Relaxed surfaces of CsTbTeCl2 (Pnma)

Miller indices refer to the conventional cell with roughly a = 9.9 Å, b = 4.3 Å, c = 16.4 Å. A slab's termination, or an adsorbate's site, needn't be the most stable one. Unless it was free, the lattice is the bulk crystal's, which may come from another functional.

A (101) slab (16 Cl, 8 Cs, 8 Tb and 8 Te atoms), relaxed in r2SCAN+rVV10:
40
Lattice="4.2312 0 0 0 19.2948 0 0 0 32.8702" pbc="T T F"
Cl 3.173 1.53 8.338
Cs 1.058 4.142 9.044
Cl 1.058 7.696 9.513
Cl 1.058 17.726 9.54
Tb 3.173 0.033 10.459
Cs 3.173 14.795 10.514
Te 3.173 11.058 10.855
Tb 3.173 8.008 11.255
Cl 3.173 5.362 11.47
Te 1.058 1.729 11.791
Tb 1.058 11.236 13.019
Te 3.173 17.48 12.954
Cl 1.058 13.889 13.096
Te 1.058 8.241 13.42
Tb 1.058 19.198 14.219
Cs 1.058 4.563 14.252
Cl 3.173 11.375 14.865
Cl 3.173 1.42 15.223
Cs 3.173 14.932 15.751
Cl 3.173 6.266 16.422
Cl 1.058 17.796 16.448
Cs 1.058 9.13 17.119
Cl 1.058 3.347 17.647
Cl 1.058 12.687 18.005
Cs 3.173 0.204 18.618
Tb 3.173 4.864 18.651
Te 3.173 15.821 19.451
Cl 3.173 10.173 19.774
Te 1.058 6.582 19.917
Tb 3.173 12.827 19.851
Te 3.173 3.039 21.079
Cl 1.058 18.7 21.4
Tb 1.058 16.054 21.615
Te 1.058 13.004 22.015
Tb 1.058 4.734 22.411
Cs 1.058 9.267 22.356
Cl 3.173 6.336 23.33
Cl 3.173 16.366 23.357
Cs 3.173 0.626 23.826
Cl 1.058 3.237 24.532

A (001) slab (8 Cl, 4 Cs, 4 Tb and 4 Te atoms), relaxed in r2SCAN+rVV10:
20
Lattice="4.2312 0 0 0 9.5908 0 0 0 31.3117" pbc="T T F"
Cl 3.173 6.564 8.316
Cs 1.058 4.09 8.875
Te 1.058 0.424 9.578
Tb 3.173 8.056 10.45
Cl 1.058 6.457 11.39
Cl 3.173 3.23 11.664
Tb 1.058 1.544 12.447
Te 3.173 9.193 13.31
Cs 3.173 5.602 14.43
Cl 1.058 2.83 14.741
Cl 1.058 7.626 16.57
Cs 3.173 0.806 16.881
Te 3.173 4.398 18.002
Tb 1.058 6.339 18.865
Cl 3.173 8.025 19.647
Cl 1.058 1.661 19.922
Tb 3.173 3.26 20.862
Te 1.058 5.219 21.733
Cs 1.058 8.885 22.437
Cl 3.173 1.769 22.996

A (201) slab (24 Cl, 12 Cs, 12 Tb and 12 Te atoms), relaxed in r2SCAN+rVV10 with the first 40 atoms held:
60
Lattice="4.2312 0 0 0 34.8311 0 0 0 34.5666" pbc="T T F"
Cl 1.058 24.414 12.8
Cl 1.058 10.659 13.045
Te 1.058 17.986 13.407
Te 3.173 14.205 13.663
Cl 3.173 21.531 14.025
Cl 3.173 7.776 14.27
Cl 3.173 2.375 14.524
Tb 3.173 24.094 14.597
Te 3.173 27.135 14.948
Cl 1.058 34.112 15.011
Cs 3.173 30.896 15.107
Tb 1.058 15.592 15.315
Cs 3.173 11.099 15.79
Cs 1.058 4.997 15.891
Tb 3.173 0.503 16.365
Cs 1.058 20.031 16.573
Cl 3.173 16.815 16.669
Te 1.058 23.792 16.732
Tb 1.058 26.832 17.083
Cl 1.058 13.72 17.157
Cl 1.058 8.319 17.41
Cl 1.058 29.395 17.655
Te 1.058 1.89 18.017
Te 3.173 32.941 18.273
Cl 3.173 5.436 18.635
Cl 3.173 26.512 18.88
Cl 3.173 21.111 19.134
Tb 3.173 7.999 19.207
Te 3.173 11.04 19.558
Cl 1.058 18.016 19.621
Cs 3.173 14.801 19.717
Tb 1.058 34.328 19.925
Cs 3.173 29.834 20.4
Cs 1.058 23.733 20.501
Tb 3.173 19.239 20.975
Cs 1.058 3.935 21.183
Cl 3.173 0.72 21.279
Te 1.058 7.696 21.342
Tb 1.058 10.737 21.693
Cl 1.058 32.456 21.767
Cl 1.058 5.493 8.255
Cl 3.173 2.659 9.642
Tb 3.173 5.291 9.904
Cl 3.173 18.624 10.031
Te 3.173 8.376 10.287
Cl 1.058 15.323 10.434
Cs 3.173 12.076 10.718
Cs 1.058 20.951 11.324
Tb 3.173 16.622 11.713
Cs 1.058 1.527 11.888
Te 1.058 5.084 12.138
Tb 1.058 8.069 12.416
Cl 1.058 13.327 22.167
Te 1.058 20.701 22.592
Te 3.173 16.908 22.825
Cl 3.173 10.56 23.455
Tb 1.058 18.256 24.604
Cs 3.173 13.9 24.861
Cl 3.173 19.361 25.861
Cl 1.058 16.17 26.172

A (101) slab (24 Cl, 12 Cs, 12 Tb and 12 Te atoms), relaxed in r2SCAN+rVV10 with the first 24 atoms held:
60
Lattice="4.2312 0 0 0 19.2948 0 0 0 41.1922" pbc="T T F"
Cs 3.173 14.982 15.657
Cl 1.058 17.854 16.358
Cl 3.173 6.208 16.512
Cs 1.058 9.081 17.213
Cl 1.058 3.32 17.724
Cl 1.058 12.67 17.895
Cs 3.173 0.22 18.587
Tb 3.173 4.831 18.748
Te 3.173 15.825 19.33
Tb 3.173 12.788 19.716
Cl 3.173 10.163 19.773
Te 1.058 6.572 20.02
Te 3.173 2.962 21.172
Cl 1.058 18.666 21.419
Tb 1.058 16.041 21.476
Te 1.058 13.005 21.862
Tb 1.058 4.704 22.444
Cs 1.058 9.315 22.606
Cl 3.173 16.16 23.297
Cl 3.173 6.215 23.468
Cs 3.173 0.454 23.979
Cl 1.058 3.326 24.68
Cl 3.173 10.975 24.834
Cs 1.058 13.848 25.535
Cl 3.173 1.611 8.275
Cs 1.058 4.22 9.022
Cl 1.058 17.787 9.466
Cl 1.058 7.731 9.554
Tb 3.173 0.093 10.384
Cs 3.173 14.811 10.48
Te 3.173 11.072 10.876
Tb 3.173 8.03 11.301
Cl 3.173 5.382 11.492
Te 1.058 1.787 11.724
Te 3.173 17.537 12.875
Tb 1.058 11.258 13.043
Cl 1.058 13.92 13.059
Te 1.058 8.263 13.469
Tb 1.058 19.255 14.14
Cs 1.058 4.57 14.283
Cl 3.173 11.419 14.874
Cl 3.173 1.472 15.168
Cl 1.058 8.062 26.024
Cl 1.058 17.411 26.318
Cs 3.173 4.965 26.909
Tb 3.173 9.574 27.052
Te 3.173 1.272 27.723
Cl 3.173 14.91 28.133
Tb 3.173 17.571 28.15
Te 1.058 11.292 28.317
Te 3.173 7.747 29.468
Cl 1.058 4.153 29.7
Tb 1.058 1.504 29.891
Te 1.058 17.758 30.317
Cs 1.058 14.018 30.712
Tb 1.058 9.441 30.808
Cl 3.173 1.803 31.638
Cl 3.173 11.042 31.726
Cs 3.173 5.314 32.17
Cl 1.058 7.923 32.917
